Relaxed structures: Al0.5625Ga0.4375Sb/Al0.125Ga0.875Sb on InAs(001)

Each layer is strained to the substrate's lattice, and an alloy is one quasirandom cell.

A superlattice of the two layers (Al17Ga31Sb48), relaxed in r2SCAN:
96
Lattice="8.6069 0 0 0 8.6069 0 0 0 37.0134" pbc="T T T"
Al 0.001 4.309 0.779
Ga 4.304 4.309 0.789
Al 0 8.602 0.789
Al 4.303 8.603 0.794
Sb 6.456 0 2.348
Sb 2.157 4.311 2.326
Sb 6.45 4.303 2.33
Sb 2.151 8.596 2.345
Al 2.154 2.158 3.879
Ga 6.452 2.161 3.879
Ga 2.154 6.444 3.879
Ga 6.452 6.446 3.877
Sb 4.312 2.157 5.425
Sb 8.597 2.159 5.422
Sb 4.304 6.449 5.415
Sb 8.606 6.447 5.411
Ga 4.308 4.308 6.958
Ga 8.601 4.308 6.957
Al 4.309 8.603 6.968
Al 8.601 8.603 6.967
Sb 2.153 0 8.515
Sb 2.151 4.303 8.493
Sb 6.455 4.309 8.505
Sb 6.453 8.596 8.529
Al 2.153 2.159 10.062
Al 6.453 2.156 10.067
Al 2.152 6.448 10.058
Ga 6.45 6.443 10.062
Sb 0 2.153 11.617
Sb 4.303 2.161 11.625
Sb 4.311 6.445 11.614
Sb 8.597 6.453 11.605
Ga 4.308 4.308 13.17
Al 8.602 4.308 13.165
Al 4.308 8.602 13.171
Al 8.602 8.602 13.168
Sb 6.455 0 14.732
Sb 2.159 4.311 14.706
Sb 6.447 4.303 14.72
Sb 2.151 8.597 14.718
Al 2.156 2.156 16.259
Ga 6.448 2.158 16.266
Ga 2.157 6.448 16.258
Ga 6.449 6.449 16.264
Sb 4.308 2.153 17.814
Sb 8.6 2.162 17.801
Sb 0.003 6.446 17.789
Sb 4.3 6.455 17.803
Ga 0.001 4.309 19.339
Ga 4.303 4.309 19.344
Al 0 8.603 19.339
Ga 4.302 8.603 19.346
Sb 2.158 0.001 20.89
Sb 2.151 4.305 20.882
Sb 6.456 4.314 20.876
Sb 6.449 8.596 20.884
Ga 2.155 2.156 22.426
Al 6.453 2.153 22.421
Ga 2.155 6.454 22.424
Ga 6.453 6.452 22.425
Sb 0.008 2.152 23.964
Sb 4.298 2.155 23.968
Sb 0.001 6.456 23.958
Sb 4.304 6.454 23.962
Ga 0.003 -0.001 25.498
Ga 4.301 -0.001 25.499
Ga 0.003 4.306 25.497
Ga 4.301 4.306 25.498
Sb 6.456 0.001 27.031
Sb 2.155 4.306 27.03
Sb 6.453 4.304 27.026
Sb 2.152 8.606 27.034
Ga 2.154 2.156 28.563
Ga 6.453 2.156 28.563
Ga 2.155 6.453 28.562
Ga 6.454 6.453 28.562
Sb 0.001 2.159 30.094
Sb 4.304 2.153 30.101
Sb 0.003 6.448 30.09
Sb 4.302 6.456 30.098
Ga 0.002 4.306 31.631
Ga 4.303 4.306 31.633
Al 0.002 8.604 31.636
Ga 4.302 8.606 31.634
Sb 2.163 0.001 33.182
Sb 2.153 4.304 33.17
Sb 6.456 4.309 33.161
Sb 6.446 8.6 33.173
Ga 2.16 2.157 34.713
Al 6.451 2.155 34.712
Ga 6.449 6.449 34.704
Ga 2.159 6.451 34.709
Sb 8.604 6.457 36.237
Sb 0.008 2.15 36.251
Sb 4.298 2.161 36.265
Sb 4.307 6.447 36.252
